Relaxed structures from a DFT study of Si2H6 adsorbed on β-Si3N4(0001) with 6.0 NH2 and 6.0 NH per nm²

They can include metastable forms and reference structures, such as a clean host or a free molecule. Learned potentials proposed many of the starting structures, and made any amorphous part.

A slab (H51N69Si47), relaxed in r2SCAN+rVV10 with the first 60 atoms held:
167
Lattice="13.1581 0 0 -6.5791 11.3953 0 0 0 30" pbc="T T F"
H 10.907 0.976 5
H 6.859 1.361 5
H 1.971 1.461 5
H 4.328 4.775 5
H 0.28 5.159 5
H 8.55 5.26 5
H -2.251 8.573 5
H 6.859 8.957 5
H 1.971 9.058 5
H 4.546 1.866 5.36
H -0.657 2.727 5.36
H 9.268 3.005 5.359
H -2.033 5.664 5.36
H 5.922 6.525 5.36
H 2.689 6.803 5.359
H 4.546 9.463 5.36
H -0.657 10.323 5.36
H -3.89 10.602 5.359
N 8.772 0 6.197
Si 10.487 0.212 6.197
Si 7.731 1.379 6.197
Si 1.52 2.207 6.197
N -0.203 2.392 6.197
N 4.609 2.426 6.197
N 8.752 2.779 6.197
N 2.193 3.798 6.197
Si 3.908 4.011 6.197
Si 1.152 5.177 6.197
Si 8.099 6.006 6.197
N -1.97 6.225 6.197
N 6.376 6.191 6.197
N 2.173 6.577 6.197
N -4.386 7.597 6.197
Si -2.672 7.809 6.197
Si 7.731 8.975 6.197
Si 1.52 9.804 6.197
N -0.203 9.989 6.197
N 4.609 10.023 6.197
N -4.406 10.375 6.197
N 4.386 0 7.649
N 10.985 1.02 7.649
N 1.97 1.372 7.649
N 6.782 1.406 7.649
Si 5.059 1.591 7.649
Si -1.152 2.42 7.649
Si 9.251 3.586 7.649
N -2.193 3.799 7.649
N 4.406 4.818 7.649
N 0.203 5.205 7.649
N 8.549 5.171 7.649
Si -1.52 5.389 7.649
Si 5.427 6.218 7.649
Si 2.672 7.384 7.649
N 4.386 7.597 7.649
N -2.173 8.617 7.649
N 1.97 8.969 7.649
N 6.782 9.003 7.649
Si 5.059 9.188 7.649
Si -1.152 10.017 7.649
Si -3.908 11.183 7.649
N 8.771 0 9.131
Si 10.492 0.199 9.102
Si 7.737 1.39 9.102
Si 1.506 2.207 9.103
N -0.217 2.39 9.092
N 4.618 2.411 9.098
N 8.758 2.792 9.091
N 2.193 3.798 9.131
Si 3.914 3.998 9.103
Si 1.16 5.189 9.101
Si 8.084 6.008 9.101
N -1.961 6.214 9.091
N 6.359 6.19 9.095
N 2.182 6.591 9.095
N -4.386 7.598 9.131
Si -2.665 7.798 9.102
Si 7.738 8.988 9.103
Si 1.505 9.804 9.103
N -0.221 9.989 9.098
N 4.617 10.009 9.095
N -4.398 10.39 9.098
Si -1.167 2.408 10.548
Si 9.25 3.606 10.546
Si -1.502 5.381 10.547
N 10.992 1 10.555
N 1.949 1.377 10.561
N 6.797 1.423 10.561
Si 5.076 1.587 10.56
N -2.192 3.798 10.629
N 4.41 4.799 10.559
N 0.217 5.221 10.554
N 8.527 5.174 10.554
Si 5.414 6.206 10.557
Si 2.666 7.402 10.558
N 4.386 7.597 10.649
N -2.167 8.596 10.561
N 1.95 8.975 10.559
N 6.796 9.018 10.559
Si 5.076 9.184 10.557
Si -1.164 10.003 10.561
Si -3.913 11.199 10.561
N 4.386 -0.001 10.656
N -0.168 2.434 11.929
N 4.559 2.451 11.943
N 8.775 2.727 11.927
N -2.026 6.233 11.927
N 6.419 6.217 11.939
N 2.174 6.525 11.939
N -0.157 10.019 11.944
N 4.562 10.048 11.939
N -4.403 10.32 11.943
Si 10.48 0.227 12.02
Si 7.739 1.373 12.016
Si 1.523 2.216 12.018
Si 3.894 4.025 12.023
Si 1.142 5.164 12.02
Si 8.113 6.003 12.019
Si -2.684 7.805 12.016
Si 7.724 8.957 12.023
Si 1.54 9.808 12.024
N 8.774 0.003 12.183
N 2.189 3.8 12.183
N 8.77 7.592 12.181
H 4.164 1.822 12.639
H 9.531 2.684 12.609
H -0.51 3.108 12.612
H -2.438 5.599 12.611
H 2.928 6.482 12.624
H 6.081 6.894 12.622
H 4.145 9.416 12.622
H -3.662 10.295 12.641
H -0.506 10.677 12.638
N 10.92 1.128 13.428
N 2.025 1.385 13.448
N 4.335 4.923 13.432
N 0.14 5.097 13.427
N 8.674 5.17 13.426
N -2.213 8.651 13.448
N 6.725 8.889 13.431
N 2.1 8.978 13.431
N 6.771 1.37 13.45
H 6.131 2.147 13.549
H 1.68 0.442 13.567
H 11.899 1.337 13.561
H 8.369 4.215 13.554
H 5.314 5.134 13.564
H -0.53 5.841 13.556
H 1.787 8.028 13.571
H -1.22 8.811 13.558
H 6.053 9.632 13.563
H -2.161 11.357 13.806
H 10.492 0.8 14.283
H 7.321 1.248 14.291
H 1.898 1.926 14.293
H 3.908 4.595 14.287
H 0.637 4.895 14.283
H 8.601 5.7 14.283
H -2.607 8.256 14.291
H 7.222 8.684 14.287
H 2.045 9.515 14.285
Si 4.406 0.098 15.264
H 4.465 1.533 15.66
H -3.436 10.922 15.815
H -0.318 8.945 15.908
H 0.93 10.991 15.963
Si -0.388 10.38 16.296
H -0.533 10.438 17.776

A slab (H51N69Si47), relaxed in r2SCAN+rVV10 with the first 60 atoms held:
167
Lattice="13.1581 0 0 -6.5791 11.3953 0 0 0 30" pbc="T T F"
H 10.907 0.976 5
H 6.859 1.361 5
H 1.971 1.461 5
H 4.328 4.775 5
H 0.28 5.159 5
H 8.55 5.26 5
H -2.251 8.573 5
H 6.859 8.957 5
H 1.971 9.058 5
H 4.546 1.866 5.36
H -0.657 2.727 5.36
H 9.268 3.005 5.359
H -2.033 5.664 5.36
H 5.922 6.525 5.36
H 2.689 6.803 5.359
H 4.546 9.463 5.36
H -0.657 10.323 5.36
H -3.89 10.602 5.359
N 8.772 0 6.197
Si 10.487 0.212 6.197
Si 7.731 1.379 6.197
Si 1.52 2.207 6.197
N -0.203 2.392 6.197
N 4.609 2.426 6.197
N 8.752 2.779 6.197
N 2.193 3.798 6.197
Si 3.908 4.011 6.197
Si 1.152 5.177 6.197
Si 8.099 6.006 6.197
N -1.97 6.225 6.197
N 6.376 6.191 6.197
N 2.173 6.577 6.197
N -4.386 7.597 6.197
Si -2.672 7.809 6.197
Si 7.731 8.975 6.197
Si 1.52 9.804 6.197
N -0.203 9.989 6.197
N 4.609 10.023 6.197
N -4.406 10.375 6.197
N 4.386 0 7.649
N 10.985 1.02 7.649
N 1.97 1.372 7.649
N 6.782 1.406 7.649
Si 5.059 1.591 7.649
Si -1.152 2.42 7.649
Si 9.251 3.586 7.649
N -2.193 3.799 7.649
N 4.406 4.818 7.649
N 0.203 5.205 7.649
N 8.549 5.171 7.649
Si -1.52 5.389 7.649
Si 5.427 6.218 7.649
Si 2.672 7.384 7.649
N 4.386 7.597 7.649
N -2.173 8.617 7.649
N 1.97 8.969 7.649
N 6.782 9.003 7.649
Si 5.059 9.188 7.649
Si -1.152 10.017 7.649
Si -3.908 11.183 7.649
N 8.773 0 9.131
Si 10.493 0.2 9.103
Si 7.739 1.391 9.101
Si 1.505 2.209 9.101
N -0.22 2.392 9.095
N 4.618 2.415 9.092
N 8.761 2.793 9.095
N 2.193 3.799 9.13
Si 3.914 3.999 9.102
Si 1.159 5.189 9.103
Si 8.084 6.006 9.103
N -1.962 6.21 9.095
N 6.359 6.19 9.097
N 2.182 6.591 9.097
N -4.387 7.597 9.131
Si -2.665 7.796 9.101
Si 7.737 8.987 9.102
Si 1.506 9.805 9.102
N -0.218 9.988 9.092
N 4.617 10.008 9.097
N -4.401 10.389 9.092
Si -1.168 10.006 10.549
Si -3.91 11.202 10.549
N 4.386 0.001 10.634
N 10.99 1 10.559
N 1.95 1.377 10.555
N 6.796 1.422 10.555
Si 5.077 1.585 10.55
Si -1.164 2.407 10.558
Si 9.246 3.603 10.557
N -2.193 3.798 10.649
N 4.412 4.799 10.56
N 0.218 5.219 10.559
N 8.53 5.176 10.558
Si -1.503 5.385 10.557
Si 5.415 6.205 10.56
Si 2.666 7.4 10.559
N -2.167 8.598 10.554
N 1.95 8.973 10.559
N 6.796 9.019 10.56
Si 5.076 9.184 10.56
N 4.386 7.597 10.655
N -0.159 2.419 11.939
N 4.558 2.441 11.932
N 8.754 2.726 11.939
N -2.015 6.25 11.939
N 6.422 6.218 11.943
N 2.176 6.523 11.943
N -0.167 10.031 11.929
N 4.559 10.047 11.944
N -4.39 10.323 11.93
Si 10.473 0.227 12.024
Si 7.722 1.366 12.02
Si 1.536 2.206 12.02
Si 3.898 4.013 12.018
Si 1.146 5.159 12.023
Si 8.118 6.008 12.022
Si -2.678 7.824 12.019
Si 7.736 8.966 12.016
Si 1.524 9.813 12.014
N 8.769 0.001 12.182
N 2.193 3.795 12.183
N -4.383 7.597 12.182
H 4.146 1.807 12.616
H 9.509 2.68 12.622
H -0.499 3.092 12.625
H -2.432 5.618 12.623
H 2.923 6.491 12.635
H 6.076 6.881 12.636
H 4.163 9.415 12.637
H -3.635 10.283 12.613
H -0.508 10.709 12.61
N 10.912 1.128 13.431
N 6.723 1.296 13.429
N 2.096 1.373 13.427
N 4.354 4.879 13.441
N 0.147 5.092 13.432
N 8.678 5.178 13.43
N -2.238 8.726 13.426
N 6.757 8.935 13.438
N 2.023 8.976 13.445
H 1.672 8.031 13.538
H 1.785 0.422 13.56
H 11.891 1.332 13.571
H 6.054 2.041 13.565
H 8.37 4.225 13.564
H 5.337 5.07 13.572
H -0.523 5.835 13.565
H -1.26 8.939 13.556
H 6.11 9.703 13.557
H 4.435 7.609 14.058
H 10.474 0.811 14.285
H 7.222 1.087 14.283
H 2.029 1.907 14.283
H 3.932 4.528 14.29
H 0.644 4.884 14.287
H 8.612 5.712 14.286
H -2.664 8.401 14.282
H 7.275 8.761 14.289
H 1.841 9.511 14.285
Si 4.147 7.615 15.497
H 2.812 7.016 15.769
H 3.094 10.617 15.932
H 5.487 10.474 15.966
H 5.164 6.787 16.208
Si 4.239 9.779 16.384
H 4.21 9.752 17.87

A slab (H51N69Si47), relaxed in r2SCAN+rVV10 with the first 60 atoms held:
167
Lattice="13.1581 0 0 -6.5791 11.3953 0 0 0 30" pbc="T T F"
H 10.907 0.976 5
H 6.859 1.361 5
H 1.971 1.461 5
H 4.328 4.775 5
H 0.28 5.159 5
H 8.55 5.26 5
H -2.251 8.573 5
H 6.859 8.957 5
H 1.971 9.058 5
H 4.546 1.866 5.36
H -0.657 2.727 5.36
H 9.268 3.005 5.359
H -2.033 5.664 5.36
H 5.922 6.525 5.36
H 2.689 6.803 5.359
H 4.546 9.463 5.36
H -0.657 10.323 5.36
H -3.89 10.602 5.359
N 8.772 0 6.197
Si 10.487 0.212 6.197
Si 7.731 1.379 6.197
Si 1.52 2.207 6.197
N -0.203 2.392 6.197
N 4.609 2.426 6.197
N 8.752 2.779 6.197
N 2.193 3.798 6.197
Si 3.908 4.011 6.197
Si 1.152 5.177 6.197
Si 8.099 6.006 6.197
N -1.97 6.225 6.197
N 6.376 6.191 6.197
N 2.173 6.577 6.197
N -4.386 7.597 6.197
Si -2.672 7.809 6.197
Si 7.731 8.975 6.197
Si 1.52 9.804 6.197
N -0.203 9.989 6.197
N 4.609 10.023 6.197
N -4.406 10.375 6.197
N 4.386 0 7.649
N 10.985 1.02 7.649
N 1.97 1.372 7.649
N 6.782 1.406 7.649
Si 5.059 1.591 7.649
Si -1.152 2.42 7.649
Si 9.251 3.586 7.649
N -2.193 3.799 7.649
N 4.406 4.818 7.649
N 0.203 5.205 7.649
N 8.549 5.171 7.649
Si -1.52 5.389 7.649
Si 5.427 6.218 7.649
Si 2.672 7.384 7.649
N 4.386 7.597 7.649
N -2.173 8.617 7.649
N 1.97 8.969 7.649
N 6.782 9.003 7.649
Si 5.059 9.188 7.649
Si -1.152 10.017 7.649
Si -3.908 11.183 7.649
N 8.771 0 9.131
Si 10.493 0.199 9.101
Si 7.737 1.39 9.102
Si 1.506 2.208 9.102
N -0.218 2.39 9.091
N 4.618 2.412 9.098
N 8.757 2.792 9.091
N 2.193 3.798 9.131
Si 3.915 3.998 9.103
Si 1.16 5.189 9.101
Si 8.084 6.008 9.101
N -1.961 6.214 9.092
N 6.359 6.19 9.095
N 2.182 6.591 9.095
N -4.386 7.598 9.131
Si -2.665 7.798 9.102
Si 7.738 8.988 9.103
Si 1.505 9.804 9.103
N -0.22 9.989 9.098
N 4.617 10.009 9.095
N -4.398 10.39 9.097
Si -1.169 2.41 10.547
Si 9.248 3.606 10.547
Si -1.502 5.383 10.548
N 10.992 1 10.554
N 1.949 1.377 10.561
N 6.797 1.422 10.561
Si 5.077 1.587 10.561
N -2.194 3.8 10.629
N 4.41 4.798 10.559
N 0.217 5.221 10.555
N 8.528 5.175 10.554
Si 5.415 6.205 10.558
Si 2.667 7.401 10.557
N 4.386 7.596 10.649
N -2.167 8.597 10.561
N 1.951 8.974 10.558
N 6.797 9.017 10.559
Si 5.077 9.183 10.557
Si -1.163 10.004 10.561
Si -3.913 11.199 10.56
N 4.386 0 10.656
N -0.17 2.438 11.927
N 4.561 2.452 11.944
N 8.772 2.726 11.927
N -2.023 6.235 11.929
N 6.42 6.217 11.939
N 2.174 6.525 11.939
N -0.157 10.018 11.943
N 4.565 10.048 11.939
N -4.403 10.321 11.943
Si 10.482 0.226 12.019
Si 7.74 1.37 12.016
Si 1.52 2.217 12.016
Si 3.894 4.026 12.024
Si 1.142 5.164 12.02
Si 8.114 6.004 12.02
Si -2.681 7.808 12.018
Si 7.725 8.957 12.023
Si 1.539 9.808 12.023
N 8.777 0 12.181
N 2.189 3.799 12.182
N 8.772 7.593 12.183
H 4.167 1.821 12.639
H 9.527 2.687 12.611
H -0.511 3.114 12.609
H -2.436 5.602 12.613
H 2.93 6.479 12.622
H 6.08 6.89 12.625
H 4.147 9.416 12.623
H -3.661 10.295 12.639
H -0.506 10.672 12.642
N 10.923 1.129 13.426
N 6.773 1.353 13.448
N 4.331 4.926 13.431
N 0.142 5.094 13.428
N 8.675 5.17 13.427
N -2.214 8.659 13.449
N 6.727 8.889 13.432
N 2.098 8.977 13.431
H 1.652 0.439 13.549
N 2.005 1.382 13.451
H 11.902 1.341 13.554
H 6.139 2.132 13.562
H 8.364 4.218 13.557
H 5.31 5.129 13.573
H -0.527 5.838 13.563
H 1.79 8.025 13.564
H -1.225 8.83 13.57
H 6.056 9.632 13.564
H 4.401 0.051 13.803
H 10.5 0.8 14.283
H 7.312 1.205 14.291
H 1.834 1.92 14.291
H 3.892 4.61 14.285
H 0.64 4.885 14.283
H 8.602 5.702 14.283
H -2.622 8.279 14.293
H 7.226 8.685 14.287
H 2.028 9.511 14.286
Si -2.296 11.364 15.261
H -3.572 10.701 15.651
H -1.176 10.551 15.816
H 5.565 2.848 15.896
H 3.171 2.908 15.97
Si 4.36 2.071 16.294
H 4.396 1.917 17.773

A slab (H51N69Si47), relaxed in r2SCAN+rVV10 with the first 60 atoms held:
167
Lattice="13.1581 0 0 -6.5791 11.3953 0 0 0 30" pbc="T T F"
H 10.907 0.976 5
H 6.859 1.361 5
H 1.971 1.461 5
H 4.328 4.775 5
H 0.28 5.159 5
H 8.55 5.26 5
H -2.251 8.573 5
H 6.859 8.957 5
H 1.971 9.058 5
H 4.546 1.866 5.36
H -0.657 2.727 5.36
H 9.268 3.005 5.359
H -2.033 5.664 5.36
H 5.922 6.525 5.36
H 2.689 6.803 5.359
H 4.546 9.463 5.36
H -0.657 10.323 5.36
H -3.89 10.602 5.359
N 8.772 0 6.197
Si 10.487 0.212 6.197
Si 7.731 1.379 6.197
Si 1.52 2.207 6.197
N -0.203 2.392 6.197
N 4.609 2.426 6.197
N 8.752 2.779 6.197
N 2.193 3.798 6.197
Si 3.908 4.011 6.197
Si 1.152 5.177 6.197
Si 8.099 6.006 6.197
N -1.97 6.225 6.197
N 6.376 6.191 6.197
N 2.173 6.577 6.197
N -4.386 7.597 6.197
Si -2.672 7.809 6.197
Si 7.731 8.975 6.197
Si 1.52 9.804 6.197
N -0.203 9.989 6.197
N 4.609 10.023 6.197
N -4.406 10.375 6.197
N 4.386 0 7.649
N 10.985 1.02 7.649
N 1.97 1.372 7.649
N 6.782 1.406 7.649
Si 5.059 1.591 7.649
Si -1.152 2.42 7.649
Si 9.251 3.586 7.649
N -2.193 3.799 7.649
N 4.406 4.818 7.649
N 0.203 5.205 7.649
N 8.549 5.171 7.649
Si -1.52 5.389 7.649
Si 5.427 6.218 7.649
Si 2.672 7.384 7.649
N 4.386 7.597 7.649
N -2.173 8.617 7.649
N 1.97 8.969 7.649
N 6.782 9.003 7.649
Si 5.059 9.188 7.649
Si -1.152 10.017 7.649
Si -3.908 11.183 7.649
N 8.772 0 9.131
Si 10.493 0.2 9.102
Si 7.738 1.39 9.101
Si 1.506 2.207 9.102
N -0.219 2.391 9.095
N 4.616 2.413 9.095
N 8.76 2.792 9.094
N 2.192 3.798 9.131
Si 3.913 3.999 9.102
Si 1.159 5.189 9.102
Si 8.085 6.006 9.102
N -1.961 6.212 9.095
N 6.36 6.19 9.095
N 2.18 6.591 9.095
N -4.386 7.597 9.131
Si -2.665 7.797 9.102
Si 7.738 8.987 9.102
Si 1.506 9.805 9.103
N -0.22 9.989 9.096
N 4.617 10.01 9.095
N -4.399 10.389 9.096
N 10.99 1.002 10.557
N 1.952 1.376 10.557
N 6.794 1.42 10.555
Si 5.074 1.588 10.557
Si -1.163 2.407 10.557
Si 9.248 3.602 10.554
N -2.192 3.798 10.647
N 4.41 4.801 10.556
N 0.216 5.219 10.557
N 8.532 5.174 10.555
Si -1.504 5.384 10.555
Si 5.415 6.206 10.556
Si 2.667 7.401 10.557
N 4.386 7.597 10.649
N -2.169 8.601 10.557
N 1.95 8.973 10.558
N 6.794 9.016 10.555
Si 5.074 9.184 10.556
Si -1.164 10.006 10.557
Si -3.913 11.197 10.559
N 4.385 0 10.652
N -0.157 2.42 11.939
N 4.562 2.454 11.938
N 8.757 2.726 11.936
N -2.02 6.247 11.937
N 6.421 6.214 11.938
N 2.174 6.525 11.94
N -0.16 10.018 11.941
N 4.56 10.049 11.937
N -4.408 10.319 11.941
Si 10.475 0.227 12.02
Si 7.725 1.366 12.015
Si 1.538 2.211 12.018
Si 3.898 4.027 12.02
Si 1.144 5.162 12.02
Si 8.115 6.004 12.019
Si -2.684 7.82 12.015
Si 7.72 8.955 12.019
Si 1.535 9.807 12.021
N 8.77 0.001 12.183
N 2.193 3.8 12.183
N 8.771 7.594 12.182
H 4.151 1.821 12.624
H 9.512 2.68 12.619
H -0.497 3.097 12.621
H -2.441 5.614 12.616
H 2.93 6.48 12.622
H 6.083 6.894 12.619
H 4.145 9.416 12.621
H -3.66 10.282 12.633
H -0.497 10.7 12.621
N 10.915 1.128 13.427
N 6.724 1.304 13.422
N 2.1 1.377 13.426
N 4.337 4.927 13.429
N 0.142 5.09 13.427
N 8.678 5.175 13.428
N -2.232 8.705 13.438
N 6.709 8.871 13.419
N 2.095 8.976 13.43
H -1.244 8.905 13.531
H 1.772 0.431 13.559
H 11.895 1.332 13.562
H 6.063 2.054 13.56
H 8.367 4.224 13.564
H 5.316 5.133 13.564
H -0.529 5.834 13.558
H 1.784 8.025 13.564
H 6.047 9.621 13.56
H 10.483 0.807 14.282
H 7.218 1.083 14.275
H 2.029 1.913 14.281
H 3.905 4.604 14.283
H 0.636 4.882 14.283
H 8.611 5.712 14.282
H -2.587 8.272 14.282
H 7.204 8.652 14.272
H 2.027 9.511 14.285
H -4.547 10.318 15.194
H -0.682 10.493 15.42
H 4.73 1.192 15.792
Si -1.658 11.2 16.284
Si -3.704 10.078 16.388
H -3.49 8.61 16.516
H -4.458 10.527 17.588
H -1.091 11.272 17.658
